Relaxed crystal structures

Li2SnSiS4 (I-42m), relaxed in r2SCAN:
{"group": "I-42m", "cell": {"a": 6.451, "c": 7.65}, "sites": [["Li", "4d", 0, 0.5, 0.25], ["Sn", "2a", 0, 0, 0], ["Si", "2b", 0, 0, 0.5], ["S", "8i", 0.1915, 0.1915, 0.341]]}
